Relaxed crystal structures

Cu2Mn4TeSe6S (R-3m), relaxed in r2SCAN:
{"group": "R-3m", "cell": {"a": 7.417, "c": 36.434}, "sites": [["Cu", "6c", 0, 0, 0.0685], ["Cu", "6c", 0, 0, 0.4466], ["Mn", "6c", 0, 0, 0.251], ["Mn", "9e", 0.5, 0, 0], ["Mn", "9d", 0.5, 0, 0.5], ["Te", "6c", 0, 0, 0.377], ["S", "6c", 0, 0, 0.1305], ["Se", "18h", 0.8262, 0.1738, 0.0406], ["Se", "18h", 0.8221, 0.1779, 0.5398]]}
